Relaxed structures from a DFT study of these cases:
- bulk polar (Pca21) ZrO2; stress-free
- bulk fluorite-type CoSi2; stress-free
- a shorted capacitor of polar (Pca21) ZrO2 (001) between Si-ended CoSi2(001) electrodes; 8 cation planes thick, fluorite-type CoSi2 strained to fit the film, abrupt single-domain model

They can include metastable forms, forms that only their symmetry keeps from distorting, and reference structures, such as a clean host or a free molecule. Many lattices were held, and may come from another functional. Learned potentials proposed many of the starting structures, and made any amorphous part.

A periodic stack of film and electrode (6 Co, 32 O, 16 Si and 16 Zr atoms), relaxed in r2SCAN+rVV10 with its third lattice vector free:
70
Lattice="0 5.0591 0 -5.2694 0 0 -2.4862 0.017 31.1007" pbc="T T T"
O -1.924 0.932 0.667
O -4.559 1.612 0.67
O -3.888 4.001 1.249
O -1.253 3.604 1.25
Zr -5.119 2.617 2.52
Zr -2.484 4.989 2.519
O -0.708 0.912 3.216
O -3.342 1.635 3.215
O -1.422 3.609 3.783
O -4.057 3.997 3.783
Zr -2.808 2.627 5.065
Zr -5.444 4.978 5.065
O -1.952 0.911 5.752
O -4.587 1.635 5.752
O -1.236 3.606 6.327
O -3.871 3.999 6.327
Zr -5.113 2.625 7.605
Zr -2.479 4.981 7.605
O -0.699 0.909 8.289
O -3.334 1.638 8.289
O -1.414 3.605 8.869
O -4.049 4.001 8.869
Zr -2.809 2.624 10.144
Zr -5.443 4.983 10.144
O -1.959 0.903 10.82
O -4.593 1.646 10.82
O -1.24 3.604 11.411
O -3.874 4.004 11.412
Zr -5.109 2.635 12.683
Zr -2.474 4.974 12.683
O -5.948 0.893 13.333
O -3.314 1.656 13.333
O -1.4 3.597 13.957
O -4.035 4.011 13.959
Zr -2.816 2.601 15.203
Zr -5.452 5.008 15.203
O -1.964 0.888 15.839
O -4.598 1.662 15.84
O -6.535 3.593 16.534
O -3.899 4.017 16.539
Zr -5.05 2.744 17.774
Zr -2.412 4.863 17.78
O -6.293 1.21 18.399
O -3.663 1.338 18.406
Si -6.32 1.278 20.123
Si -3.673 1.251 20.124
Si -6.345 3.793 20.064
Si -3.715 3.804 20.063
Co -5.027 0.033 21.373
Co -2.392 2.513 21.372
Si -6.341 1.273 22.82
Si -3.71 1.277 22.822
Si -6.346 3.807 22.787
Si -3.706 3.802 22.787
Co -2.393 0.013 24.17
Co -5.028 2.539 24.17
Si -6.349 1.286 25.543
Si -3.707 1.272 25.549
Si -6.348 3.808 25.503
Si -3.72 3.808 25.494
Co -2.405 2.586 26.948
Co -5.04 5.039 26.951
Si -3.822 3.709 28.195
Si -6.446 3.899 28.19
Si -3.564 1.163 28.268
Si -6.199 1.401 28.277
O -3.922 3.697 29.865
O -6.559 3.937 29.86
Zr -5.303 2.661 31.093
Zr -2.667 4.977 31.09
